Relaxed surfaces of Zr8O3N2 (C2/m)

Miller indices refer to the conventional cell with roughly a = 10.6 Å, b = 6.5 Å, c = 5.7 Å, beta = 90.3°. A slab's termination, or an adsorbate's site, needn't be the most stable one. Unless it was free, the lattice is the bulk crystal's, which may come from another functional.

A (100) slab with O3 beyond the crystal's formula (N4O9Zr16), relaxed in r2SCAN:
29
Lattice="5.6631 0 0 0 6.4897 0 0 0 25.5087" pbc="T T F"
O 0.097 0 7.71
O 2.862 1.636 7.89
O 2.862 4.854 7.89
Zr 3.89 0 8.688
Zr 3.766 3.245 8.823
Zr 1 1.548 8.855
Zr 1 4.941 8.855
N 0.042 3.245 10.043
N 5.66 0 10.251
Zr 1.908 0 11.408
Zr 4.787 1.634 11.385
Zr 1.852 3.245 11.381
Zr 4.787 4.855 11.385
O 2.861 1.668 12.754
O 0.029 3.245 12.754
O 2.861 4.822 12.754
Zr 3.814 0 14.1
Zr 0.935 1.634 14.123
Zr 3.87 3.245 14.128
Zr 0.935 4.855 14.123
N 0.062 0 15.258
N 0.017 3.245 15.466
Zr 4.722 1.548 16.654
Zr 1.955 3.245 16.686
Zr 4.722 4.941 16.654
Zr 1.831 0 16.821
O 2.86 1.636 17.618
O 2.86 4.854 17.618
O 5.625 0 17.799
